Relaxed surfaces of TmNiGa4 (Cmcm)

Miller indices refer to the conventional cell with roughly a = 4.0 Å, b = 15.0 Å, c = 6.5 Å. A slab's termination, or an adsorbate's site, needn't be the most stable one. Unless it was free, the lattice is the bulk crystal's, which may come from another functional.

A (112) slab (24 Ga, 6 Ni and 6 Tm atoms), relaxed in RPBE:
36
Lattice="7.9242 0 0 -2.1413 10.3942 0 0 0 21.8881" pbc="T T F"
Ga 3.044 10.047 7.65
Ga 4.059 4.313 7.88
Ni 4.116 1.863 8.008
Ga 6.454 2.218 8.023
Tm 4.481 7.337 8.336
Ga 6.807 5.019 8.352
Ga -0.525 7.877 8.417
Ga 5.752 10.209 8.404
Ga 1.732 5.954 8.463
Ga 2.641 0.159 8.738
Tm 1.335 2.89 8.808
Ni 1.8 8.354 8.951
Ga 4.158 2.778 10.186
Ni 2.941 4.967 10.449
Tm 5.507 0.088 10.707
Ga 5.268 5.408 10.792
Ga 6.853 3.044 10.944
Ga 3.048 7.439 10.897
Ga 5.783 8.241 10.944
Ga 0.593 9.044 10.991
Ga 0.515 0.681 11.096
Tm 0.276 6.001 11.181
Ni 2.842 1.122 11.44
Ga 1.625 3.31 11.702
Ni 1.841 8.129 12.937
Tm 4.448 3.198 13.08
Ga 3.141 5.929 13.151
Ga 4.051 0.134 13.425
Ga 6.9 1.069 13.536
Ga 5.814 6.274 13.484
Ga 4.167 8.606 13.471
Tm -0.84 9.146 13.552
Ga -0.671 3.87 13.865
Ni 1.667 4.226 13.88
Ga 1.724 1.776 14.008
Ga 0.598 6.436 14.238

A (112) slab with H added as an adsorbate (24 Ga, 1 H, 6 Ni and 6 Tm atoms), relaxed in RPBE with the first 19 atoms held:
37
Lattice="7.9242 0 0 -2.1413 10.3942 0 0 0 21.8881" pbc="T T F"
Ga 3.044 10.047 6.4
Ga 4.059 4.313 6.63
Ni 4.116 1.863 6.758
Ga 6.454 2.218 6.773
Ga 6.807 5.019 7.102
Tm 4.481 7.337 7.086
Ga 1.732 5.954 7.213
Ga -0.525 7.877 7.167
Ga 5.752 10.209 7.154
Ga 2.641 0.159 7.488
Tm 1.335 2.89 7.558
Ni 1.8 8.354 7.701
Ga 4.158 2.778 8.936
Ni 2.941 4.967 9.199
Tm 5.507 0.088 9.457
Ga 5.268 5.408 9.542
Ga 3.048 7.439 9.647
Ga 6.853 3.044 9.694
Ga 5.783 8.241 9.694
Ga 0.598 9.054 9.748
Ga 0.514 0.666 9.823
Tm 0.274 6.005 9.946
Ni 2.831 1.141 10.22
Ga 1.607 3.324 10.453
Ni 1.845 8.121 11.695
Ga 3.131 5.922 11.827
Tm 4.466 3.202 11.858
Ga 4.058 0.123 12.205
Ga 6.84 1.033 12.241
Ga 5.836 6.226 12.206
Ga 4.172 8.562 12.252
Tm -0.818 9.085 12.31
Ga -0.597 3.838 12.624
Ga 1.651 1.662 12.67
Ni 1.786 4.138 12.714
Ga 0.663 6.368 13.027
H 2.972 3.504 13.519

A (112) slab with H added as an adsorbate (24 Ga, 1 H, 6 Ni and 6 Tm atoms), relaxed in RPBE with the first 19 atoms held:
37
Lattice="7.9242 0 0 -2.1413 10.3942 0 0 0 21.8881" pbc="T T F"
Ga 3.044 10.047 6.4
Ga 4.059 4.313 6.63
Ni 4.116 1.863 6.758
Ga 6.454 2.218 6.773
Ga 6.807 5.019 7.102
Tm 4.481 7.337 7.086
Ga 1.732 5.954 7.213
Ga -0.525 7.877 7.167
Ga 5.752 10.209 7.154
Ga 2.641 0.159 7.488
Tm 1.335 2.89 7.558
Ni 1.8 8.354 7.701
Ga 4.158 2.778 8.936
Ni 2.941 4.967 9.199
Tm 5.507 0.088 9.457
Ga 5.268 5.408 9.542
Ga 3.048 7.439 9.647
Ga 6.853 3.044 9.694
Ga 5.783 8.241 9.694
Ga 0.586 9.048 9.745
Ga 0.507 0.685 9.859
Tm 0.278 6.008 9.952
Ni 2.825 1.141 10.2
Ga 1.607 3.336 10.49
Ni 1.85 8.123 11.686
Tm 4.382 3.162 11.84
Ga 3.108 5.897 11.832
Ga 4.052 0.126 12.165
Ga 6.87 1.012 12.296
Ga 5.8 6.24 12.252
Ga 4.153 8.57 12.272
Tm -0.845 9.152 12.31
Ga -0.717 3.815 12.433
Ni 1.593 4.269 12.723
Ga 1.667 1.788 12.809
Ga 0.56 6.521 13.013
H 1.159 5.134 14.027

A (112) slab with H added as an adsorbate (24 Ga, 1 H, 6 Ni and 6 Tm atoms), relaxed in RPBE with the first 19 atoms held:
37
Lattice="7.9242 0 0 -2.1413 10.3942 0 0 0 21.8881" pbc="T T F"
Ga 3.044 10.047 6.4
Ga 4.059 4.313 6.63
Ni 4.116 1.863 6.758
Ga 6.454 2.218 6.773
Ga 6.807 5.019 7.102
Tm 4.481 7.337 7.086
Ga 1.732 5.954 7.213
Ga -0.525 7.877 7.167
Ga 5.752 10.209 7.154
Ga 2.641 0.159 7.488
Tm 1.335 2.89 7.558
Ni 1.8 8.354 7.701
Ga 4.158 2.778 8.936
Ni 2.941 4.967 9.199
Tm 5.507 0.088 9.457
Ga 5.268 5.408 9.542
Ga 3.048 7.439 9.647
Ga 6.853 3.044 9.694
Ga 5.783 8.241 9.694
Ga 0.582 9.044 9.735
Ga 0.51 0.678 9.82
Tm 0.268 5.994 9.92
Ni 2.825 1.13 10.164
Ga 1.61 3.332 10.477
Ni 1.86 8.186 11.672
Tm 4.414 3.215 11.827
Ga 3.102 5.924 11.881
Ga 4.07 0.185 12.164
Ga 6.901 1.07 12.249
Ga 5.809 6.306 12.232
Ga 4.157 8.618 12.265
Tm -0.844 9.18 12.295
Ga -0.735 3.871 12.55
Ga 1.74 1.762 12.732
Ni 1.592 4.253 12.718
Ga 0.595 6.537 12.935
H 0.62 4.047 13.92
